Relaxed structures: Pnnm NiSb2(110) on I-42d ZnGeAs2(110)

3 cells of NiSb2(110) on 2 of ZnGeAs2(110), with [1-10] along [1-10]; the film is strained by −1.8% and −3.3% in the plane and +2.0% along its normal. The learned potential PET-MAD placed the film on the substrate, for up to three pairs of terminations. DFT then relaxed up to 6 Å on each side of the interface, with the rest of the substrate held and the rest of the film rigid, and the same atoms of each slab alone.

The interface (48 As, 24 Ge, 18 Ni, 36 Sb and 24 Zn atoms), relaxed in r2SCAN+rVV10:
150
Lattice="4.6568 6.5018 0 -9.0777 6.5018 0 0 0 48" pbc="T T F"
As -5.522 3.976 6.504
As 1.345 3.976 6.504
As -3.226 7.156 6.738
As 3.641 7.156 6.738
Zn -0.749 3.065 7.277
Ge -5.356 6.154 7.3
Ge 1.511 6.154 7.3
Zn -2.96 9.567 7.277
Zn -4.604 3.311 8.726
Zn 2.263 3.311 8.726
Ge -9.039 6.493 8.835
Ge -2.172 6.493 8.835
As -2.263 4.05 8.875
As -6.753 7.349 8.851
As 0.114 7.349 8.851
As -4.473 10.552 8.875
As 1.192 4.051 10.838
As -1.019 10.553 10.838
Ge -1.115 3.236 10.863
Zn -5.63 6.501 10.873
Zn 1.238 6.501 10.873
As -3.323 7.297 10.859
As 3.544 7.297 10.859
Ge -3.326 9.738 10.863
Zn 0 0 12.857
Ge -4.539 3.251 12.857
Ge 2.328 3.251 12.857
As -2.241 4.062 12.854
Zn -2.21 6.502 12.857
As -6.777 7.317 12.859
As 0.09 7.317 12.859
As -4.452 10.563 12.854
Zn -1.105 3.251 14.856
As -5.672 4.066 14.854
As 1.195 4.066 14.854
Ge -5.644 6.502 14.856
Ge 1.223 6.502 14.856
As -3.347 7.312 14.859
As 3.521 7.312 14.859
Zn -3.316 9.753 14.856
Ge 0 0 16.855
Zn -4.539 3.251 16.855
Zn 2.328 3.251 16.855
As -2.239 4.066 16.858
Ge -2.21 6.502 16.855
As -6.78 7.312 16.853
As 0.087 7.312 16.853
As -4.449 10.568 16.858
As -1.133 0.815 18.852
Ge -1.105 3.251 18.855
As 1.192 4.062 18.857
Zn -5.644 6.502 18.855
Zn 1.223 6.502 18.855
As -3.344 7.317 18.852
Ge -3.316 9.753 18.855
As -1.018 10.563 18.857
Zn 0 0 20.854
Ge -4.539 3.251 20.854
Ge 2.328 3.251 20.854
As -2.241 4.062 20.852
Zn -2.21 6.502 20.854
As -6.777 7.317 20.857
As 0.09 7.317 20.857
As -4.452 10.563 20.852
Zn -1.105 3.251 22.854
As -5.672 4.066 22.851
As 1.195 4.066 22.851
Ge -5.644 6.502 22.854
Ge 1.223 6.502 22.854
As -3.347 7.312 22.856
As 3.521 7.312 22.856
Zn -3.316 9.753 22.854
As -2.274 4.088 24.803
As 0.044 7.356 24.813
As -4.387 10.492 24.847
Zn -4.551 3.286 24.852
Ge -2.25 6.504 24.886
As -6.781 7.337 24.854
Zn -6.718 9.776 24.855
Ge -4.397 12.945 24.869
Ge -1.087 3.199 26.695
Zn 1.22 6.473 26.712
As 1.145 4.078 26.813
As -5.622 4.13 26.86
Zn -5.761 6.548 26.922
As 3.526 7.297 26.872
Ge -3.196 9.645 26.858
As -3.344 7.188 26.998
As -4.743 10.969 28.111
As 0.08 7.514 28.695
Zn -1.981 6.173 28.837
Ge 2.253 3.409 28.896
Ge -4.388 3.535 28.896
As -1.964 3.732 28.895
As -6.803 7.456 28.976
Zn -0.175 1.079 29.176
Sb 1.838 6.877 30.479
Sb -4.286 11.18 30.634
Sb -1.566 9.091 30.821
Ni -1.485 2.425 30.889
Ni 2.268 4.484 31.05
Ni -0.735 6.749 31.04
Ni -4.711 4.441 31.099
Ni -7.675 6.762 31.072
Sb -3.294 6.436 31.405
Ni -3.874 8.851 31.353
Sb -0.152 4.375 31.599
Sb -6.247 8.646 31.705
Sb -0.213 1.172 32.719
Sb -3.18 3.29 32.684
Sb -6.239 5.495 32.754
Sb 2.85 5.384 33.401
Sb -0.132 7.542 33.379
Sb -3.151 9.744 33.529
Sb -3.199 6.452 34.383
Sb -0.2 4.322 34.486
Sb -6.246 8.657 34.578
Ni 0.389 1.947 35.084
Ni -2.624 4.099 35.078
Ni -5.631 6.285 35.093
Ni 1.222 6.266 35.105
Ni -1.789 8.413 35.115
Ni -4.846 10.63 35.126
Sb -2.03 1.738 35.7
Sb -5.056 3.905 35.7
Sb -8.082 6.072 35.7
Sb 2.591 4.988 36.829
Sb -0.435 7.155 36.829
Sb -3.461 9.322 36.829
Sb 0.995 2.761 37.465
Sb -2.031 4.928 37.465
Sb -5.057 7.095 37.465
Sb -2.104 1.637 38.609
Sb -5.13 3.804 38.609
Sb -8.155 5.971 38.609
Ni -0.689 3.605 39.128
Ni -3.715 5.772 39.128
Ni 3.141 5.764 39.106
Ni -6.741 7.939 39.128
Ni 0.115 7.931 39.106
Ni -2.911 10.098 39.106
Sb 0.738 5.604 40.005
Sb -2.288 7.772 40.005
Sb -5.314 9.939 40.005
Sb 0.651 2.276 40.882
Sb -2.375 4.443 40.882
Sb -5.401 6.611 40.882
Sb 3.599 6.394 41.497
Sb 0.573 8.561 41.497
Sb -2.453 10.728 41.497

The strained slab of Pnnm NiSb2(110) alone (18 Ni and 36 Sb atoms), relaxed in r2SCAN+rVV10:
54
Lattice="4.6568 6.5018 0 -9.0777 6.5018 0 0 0 25.6" pbc="T T F"
Sb 1.632 6.814 7.265
Sb -1.394 8.982 7.265
Sb -4.42 11.149 7.265
Ni 2.257 4.492 8.002
Ni -0.768 6.659 8.002
Ni -3.794 8.826 8.002
Ni -1.665 2.212 8.064
Ni -4.691 4.38 8.064
Ni -7.717 6.547 8.064
Sb -0.233 4.21 8.249
Sb -3.259 6.377 8.249
Sb -6.285 8.545 8.249
Sb -0.209 1.049 9.633
Sb -3.235 3.216 9.633
Sb -6.261 5.383 9.633
Sb 2.841 5.306 10.233
Sb -0.185 7.473 10.233
Sb -3.21 9.64 10.233
Sb -0.197 4.261 11.187
Sb -3.223 6.428 11.187
Sb -6.249 8.595 11.187
Ni 0.407 1.909 11.939
Ni -2.619 4.076 11.939
Ni -5.645 6.243 11.939
Ni 1.208 6.221 11.94
Ni -1.818 8.388 11.94
Ni -4.844 10.556 11.94
Sb -2.034 1.698 12.532
Sb -5.06 3.865 12.532
Sb -8.086 6.033 12.532
Sb 2.587 4.948 13.661
Sb -0.439 7.116 13.661
Sb -3.465 9.283 13.661
Sb 0.99 2.721 14.297
Sb -2.036 4.888 14.297
Sb -5.061 7.055 14.297
Sb -2.108 1.597 15.441
Sb -5.134 3.764 15.441
Sb -8.159 5.932 15.441
Ni 3.137 5.724 15.938
Ni 0.111 7.891 15.938
Ni -2.915 10.059 15.938
Ni -0.693 3.565 15.96
Ni -3.719 5.732 15.96
Ni -6.745 7.9 15.96
Sb 0.734 5.565 16.837
Sb -2.292 7.732 16.837
Sb -5.318 9.899 16.837
Sb 0.647 2.236 17.714
Sb -2.379 4.404 17.714
Sb -5.405 6.571 17.714
Sb 3.594 6.354 18.329
Sb 0.568 8.521 18.329
Sb -2.457 10.688 18.329

The interface (48 As, 24 Ge, 18 Ni, 36 Sb and 24 Zn atoms), relaxed in r2SCAN+rVV10:
150
Lattice="4.6568 6.5018 0 -9.0777 6.5018 0 0 0 50.4" pbc="T T F"
As -5.522 3.976 7.369
As 1.345 3.976 7.369
As -3.226 7.156 7.603
As 3.641 7.156 7.603
Zn -0.749 3.065 8.142
Zn -2.96 9.567 8.142
Ge -5.356 6.154 8.165
Ge 1.511 6.154 8.165
Zn -4.604 3.311 9.591
Zn 2.263 3.311 9.591
As -2.263 4.05 9.74
Ge -9.039 6.493 9.699
Ge -2.172 6.493 9.699
As -6.753 7.349 9.715
As 0.114 7.349 9.715
As -4.473 10.552 9.74
Ge -1.115 3.236 11.727
As 1.192 4.051 11.703
Zn -5.63 6.501 11.737
Zn 1.238 6.501 11.737
As -3.323 7.297 11.724
As 3.544 7.297 11.724
Ge -3.326 9.738 11.727
As -1.019 10.553 11.703
Zn 0 0 13.722
Ge -4.539 3.251 13.722
Ge 2.328 3.251 13.722
As -2.241 4.062 13.719
Zn -2.21 6.502 13.722
As -6.777 7.317 13.724
As 0.09 7.317 13.724
As -4.452 10.563 13.719
Zn -1.105 3.251 15.721
As -5.672 4.066 15.718
As 1.195 4.066 15.718
Ge -5.644 6.502 15.721
Ge 1.223 6.502 15.721
As -3.347 7.312 15.723
As 3.521 7.312 15.723
Zn -3.316 9.753 15.721
Ge 0 0 17.72
Zn -4.539 3.251 17.72
Zn 2.328 3.251 17.72
As -2.239 4.066 17.723
Ge -2.21 6.502 17.72
As -6.78 7.312 17.718
As 0.087 7.312 17.718
As -4.449 10.568 17.723
As -1.133 0.815 19.717
Ge -1.105 3.251 19.72
As 1.192 4.062 19.722
Zn -5.644 6.502 19.72
Zn 1.223 6.502 19.72
As -3.344 7.317 19.717
Ge -3.316 9.753 19.72
As -1.018 10.563 19.722
Zn 0 0 21.719
Ge -4.539 3.251 21.719
Ge 2.328 3.251 21.719
As -2.241 4.062 21.716
Zn -2.21 6.502 21.719
As -6.777 7.317 21.721
As 0.09 7.317 21.721
As -4.452 10.563 21.716
Zn -1.105 3.251 23.718
As -5.672 4.066 23.716
As 1.195 4.066 23.716
Ge -5.644 6.502 23.718
Ge 1.223 6.502 23.718
As -3.347 7.312 23.721
As 3.521 7.312 23.721
Zn -3.316 9.753 23.718
Zn 2.295 3.284 25.738
As -2.25 4.046 25.698
Ge -2.216 6.485 25.747
As -6.789 7.342 25.717
As 0.08 7.315 25.732
Zn 0.107 9.744 25.696
As -4.478 10.519 25.691
Ge -4.414 12.956 25.687
Ge -1.025 3.205 27.627
As -1.179 10.637 27.565
Zn -5.645 6.559 27.742
As 3.539 7.279 27.679
Ge -3.434 9.701 27.74
As 1.202 4.147 27.75
Zn 1.174 6.589 27.803
As -3.282 7.249 27.829
Zn -8.677 6.247 29.22
Ge 0.015 9.795 29.442
As -2.27 4.014 29.543
Ge 2.223 3.358 29.837
Zn -2.002 6.494 29.877
As -6.531 7.442 29.896
As 0.28 7.45 29.929
As -4.379 10.402 29.866
Sb -2.44 2.289 31.67
Sb -5.246 4.704 31.705
Sb -8.558 6.5 31.9
Sb 0.862 3.675 32.315
Sb -2.348 5.851 32.491
Sb -5.316 7.891 32.578
Ni -0.568 1.714 33.281
Ni -3.63 3.771 33.331
Ni 0.144 5.918 33.293
Ni -5.89 10.254 33.335
Ni -6.692 5.923 33.418
Ni -2.945 8.089 33.392
Sb 2.574 6.17 33.731
Sb -0.467 8.31 33.707
Sb -3.455 10.448 33.853
Sb -1.986 2.901 35.037
Sb -8.078 7.269 35.045
Sb -5.026 5.002 35.062
Sb -0.404 5.161 35.611
Sb -3.477 7.277 35.647
Sb -6.441 9.483 35.628
Sb 2.614 6.185 36.678
Sb -0.405 8.342 36.674
Sb -3.441 10.517 36.748
Ni -2.633 2.045 37.351
Ni -5.659 4.213 37.351
Ni 1.21 4.212 37.35
Ni -8.685 6.38 37.351
Ni -1.816 6.379 37.35
Ni -4.842 8.546 37.35
Sb -0.199 2.248 38.043
Sb -3.225 4.415 38.043
Sb -6.251 6.582 38.043
Sb -0.165 5.488 39.064
Sb -3.191 7.656 39.064
Sb -6.217 9.823 39.064
Sb 1.433 7.72 39.667
Sb -1.593 9.887 39.667
Sb -4.619 12.055 39.667
Sb -0.166 2.296 40.966
Sb -3.192 4.463 40.966
Sb -6.218 6.63 40.966
Ni -0.734 4.697 41.304
Ni 3.061 6.798 41.321
Ni -3.76 6.865 41.304
Ni -6.786 9.032 41.304
Ni 0.036 8.965 41.321
Ni -2.99 11.132 41.321
Sb 1.668 4.85 42.294
Sb -1.358 7.018 42.294
Sb -4.384 9.185 42.294
Sb 1.494 7.806 43.07
Sb -1.532 9.973 43.07
Sb -4.558 12.14 43.07

The strained slab of Pnnm NiSb2(110) alone (18 Ni and 36 Sb atoms), relaxed in r2SCAN+rVV10:
54
Lattice="4.6568 6.5018 0 -9.0777 6.5018 0 0 0 25.6" pbc="T T F"
Sb -5.103 4.972 7.136
Sb -8.154 7.162 7.135
Sb 1.815 8.266 7.401
Sb -5.274 7.954 7.761
Sb 0.847 3.658 8.065
Sb -2.236 5.867 8.064
Ni 0.282 6.126 8.747
Ni -2.921 8.168 8.84
Ni -5.831 10.253 8.84
Ni -0.618 1.713 8.86
Ni -3.607 3.854 8.859
Ni -6.632 6.062 8.864
Sb -3.391 10.586 9.179
Sb 2.772 6.132 9.272
Sb -0.513 8.485 9.272
Sb -1.96 2.997 10.524
Sb -5.026 5.088 10.52
Sb -8.071 7.269 10.52
Sb -0.349 5.244 11.046
Sb -3.431 7.335 11.091
Sb -6.456 9.501 11.091
Sb -3.402 10.572 12.146
Sb 2.648 6.229 12.199
Sb -0.383 8.4 12.199
Ni -2.606 2.096 12.816
Ni -5.631 4.264 12.816
Ni 1.237 4.263 12.815
Ni -8.657 6.431 12.816
Ni -1.789 6.43 12.815
Ni -4.814 8.597 12.815
Sb -0.171 2.299 13.508
Sb -3.197 4.466 13.508
Sb -6.223 6.633 13.508
Sb -0.137 5.539 14.529
Sb -3.163 7.707 14.529
Sb -6.189 9.874 14.529
Sb 1.46 7.771 15.132
Sb -1.566 9.938 15.132
Sb -4.591 12.106 15.132
Sb -0.138 2.347 16.431
Sb -3.164 4.514 16.431
Sb -6.19 6.681 16.431
Ni -0.706 4.748 16.77
Ni 3.089 6.849 16.787
Ni -3.732 6.916 16.77
Ni 0.063 9.016 16.787
Ni -6.758 9.083 16.77
Ni -2.963 11.183 16.787
Sb 1.696 4.902 17.759
Sb -1.33 7.069 17.759
Sb -4.356 9.236 17.759
Sb 1.521 7.857 18.535
Sb -1.504 10.024 18.535
Sb -4.53 12.191 18.535

The interface (48 As, 24 Ge, 18 Ni, 36 Sb and 24 Zn atoms), relaxed in r2SCAN+rVV10:
150
Lattice="4.6568 6.5018 0 -9.0777 6.5018 0 0 0 50.4" pbc="T T F"
As -5.522 3.976 7.547
As 1.345 3.976 7.547
As -3.226 7.156 7.781
As 3.641 7.156 7.781
Zn -0.749 3.065 8.32
Ge -5.356 6.154 8.343
Ge 1.511 6.154 8.343
Zn -2.96 9.567 8.32
Zn -4.604 3.311 9.769
Zn 2.263 3.311 9.769
As -2.263 4.05 9.918
Ge -9.039 6.493 9.877
Ge -2.172 6.493 9.877
As -6.753 7.349 9.893
As 0.114 7.349 9.893
As -4.473 10.552 9.918
Ge -1.115 3.236 11.905
As 1.192 4.051 11.881
Zn -5.63 6.501 11.915
Zn 1.238 6.501 11.915
As -3.323 7.297 11.901
As 3.544 7.297 11.901
Ge -3.326 9.738 11.905
As -1.019 10.553 11.881
Zn 0 0 13.899
Ge -4.539 3.251 13.899
Ge 2.328 3.251 13.899
As -2.241 4.062 13.897
Zn -2.21 6.502 13.899
As -6.777 7.317 13.902
As 0.09 7.317 13.902
As -4.452 10.563 13.897
Zn -1.105 3.251 15.899
As -5.672 4.066 15.896
As 1.195 4.066 15.896
Ge -5.644 6.502 15.899
Ge 1.223 6.502 15.899
As -3.347 7.312 15.901
As 3.521 7.312 15.901
Zn -3.316 9.753 15.899
Ge 0 0 17.898
Zn -4.539 3.251 17.898
Zn 2.328 3.251 17.898
As -2.239 4.066 17.901
Ge -2.21 6.502 17.898
As -6.78 7.312 17.896
As 0.087 7.312 17.896
As -4.449 10.568 17.901
As -1.133 0.815 19.895
Ge -1.105 3.251 19.897
As 1.192 4.062 19.9
Zn -5.644 6.502 19.897
Zn 1.223 6.502 19.897
As -3.344 7.317 19.895
Ge -3.316 9.753 19.897
As -1.018 10.563 19.9
Zn 0 0 21.897
Ge -4.539 3.251 21.897
Ge 2.328 3.251 21.897
As -2.241 4.062 21.894
Zn -2.21 6.502 21.897
As -6.777 7.317 21.899
As 0.09 7.317 21.899
As -4.452 10.563 21.894
Zn -1.105 3.251 23.896
As -5.672 4.066 23.894
As 1.195 4.066 23.894
Ge -5.644 6.502 23.896
Ge 1.223 6.502 23.896
As -3.347 7.312 23.899
As 3.521 7.312 23.899
Zn -3.316 9.753 23.896
Zn -4.463 3.203 25.831
As -4.534 10.581 25.831
Ge -0.019 0.022 25.901
As -2.181 4.026 25.93
Ge -2.202 6.449 25.878
As 0.107 7.266 25.919
As -6.808 7.362 25.898
Zn 2.236 3.296 25.968
As -5.722 4.14 27.674
Ge -3.287 9.705 27.71
As -3.339 7.285 27.85
As -1.131 0.842 27.926
Zn 1.26 6.447 27.94
Zn -5.68 6.537 27.907
Ge -1.189 3.312 28.066
As 1.173 4.012 28.082
Zn -8.684 6.421 29.531
As -0.053 7.5 29.716
Ge -0.094 9.903 29.729
As -4.258 10.451 29.763
Ge -6.565 9.5 29.924
Zn -2.35 6.509 29.962
As -2.41 4.031 30.145
As -6.481 7.095 30.229
Sb -1.931 10.358 31.719
Sb 3.886 6.307 31.909
Sb 1.38 7.689 31.973
Sb -3.236 7.821 32.236
Sb 2.62 3.793 32.507
Sb -0.456 5.557 32.579
Sb -6.489 6.913 33.267
Sb -3.511 4.672 33.41
Sb -0.476 2.558 33.578
Ni -5.007 8.819 34.006
Ni -5.918 4.564 34.11
Ni -2.929 2.34 34.233
Ni -8.897 6.688 34.194
Ni -2.077 6.663 34.195
Ni 0.999 4.453 34.325
Sb -0.726 8.683 34.713
Sb -3.671 10.811 34.745
Sb 2.392 6.459 34.827
Sb -0.711 5.403 35.895
Sb -3.727 7.569 35.866
Sb -6.638 9.649 35.898
Sb -5.321 5.326 36.431
Sb -2.295 3.157 36.493
Sb -8.315 7.486 36.475
Sb 2.34 6.4 37.621
Sb -0.686 8.567 37.621
Sb -3.712 10.734 37.621
Ni -0.912 1.868 38.203
Ni -3.938 4.035 38.203
Ni -6.964 6.202 38.203
Ni -0.108 6.181 38.234
Ni -3.134 8.348 38.234
Ni -6.16 10.515 38.234
Sb 0.487 3.818 38.96
Sb -2.538 5.985 38.96
Sb -5.564 8.153 38.96
Sb -2.573 2.741 39.919
Sb -5.599 4.909 39.919
Sb -8.625 7.076 39.919
Sb 0.484 7.008 40.559
Sb -2.542 9.175 40.559
Sb -5.568 11.342 40.559
Sb 0.448 3.767 41.877
Sb -2.578 5.934 41.877
Sb -5.604 8.102 41.877
Ni 1.89 5.775 42.103
Ni -1.136 7.943 42.103
Ni -4.162 10.11 42.103
Ni -2.029 3.504 42.184
Ni -5.055 5.671 42.184
Ni -8.081 7.838 42.184
Sb -1.409 1.172 42.888
Sb -4.435 3.339 42.888
Sb -7.461 5.506 42.888

The strained slab of Pnnm NiSb2(110) alone (18 Ni and 36 Sb atoms), relaxed in r2SCAN+rVV10:
54
Lattice="4.6568 6.5018 0 -9.0777 6.5018 0 0 0 25.6" pbc="T T F"
Sb -5.588 4.945 7.157
Sb 3.956 6.144 7.329
Sb 1.557 7.864 7.327
Sb 2.543 3.597 7.932
Sb -0.402 5.707 7.934
Sb -2.833 8.791 8.299
Sb -0.411 2.582 8.837
Sb -3.461 4.768 8.989
Sb -6.439 6.901 8.992
Ni -2.843 2.384 9.672
Ni -5.977 4.4 9.728
Ni -8.895 6.719 9.673
Ni -2.044 6.707 9.727
Ni -5.059 8.867 9.727
Ni 0.976 4.519 9.77
Sb 2.4 6.508 10.197
Sb -0.555 8.575 10.308
Sb -3.77 10.878 10.308
Sb -0.691 5.386 11.439
Sb -3.738 7.526 11.432
Sb -6.745 9.722 11.439
Sb -2.284 3.148 12.007
Sb -5.341 5.29 11.99
Sb -8.353 7.495 12.007
Sb 2.314 6.383 13.163
Sb -0.712 8.55 13.163
Sb -3.738 10.718 13.163
Ni -0.938 1.851 13.745
Ni -3.964 4.019 13.745
Ni -6.99 6.186 13.745
Ni -0.134 6.164 13.776
Ni -3.16 8.332 13.776
Ni -6.185 10.499 13.776
Sb 0.461 3.801 14.502
Sb -2.564 5.969 14.502
Sb -5.59 8.136 14.502
Sb -2.599 2.725 15.461
Sb -5.625 4.892 15.461
Sb -8.651 7.059 15.461
Sb 0.458 6.991 16.1
Sb -2.568 9.158 16.1
Sb -5.594 11.326 16.1
Sb 0.422 3.75 17.419
Sb -2.604 5.918 17.419
Sb -5.63 8.085 17.419
Ni 1.864 5.759 17.645
Ni -1.162 7.926 17.645
Ni -4.188 10.093 17.645
Ni -2.055 3.487 17.726
Ni -5.08 5.654 17.726
Ni -8.106 7.822 17.726
Sb -1.435 1.155 18.43
Sb -4.461 3.322 18.43
Sb -7.487 5.49 18.43
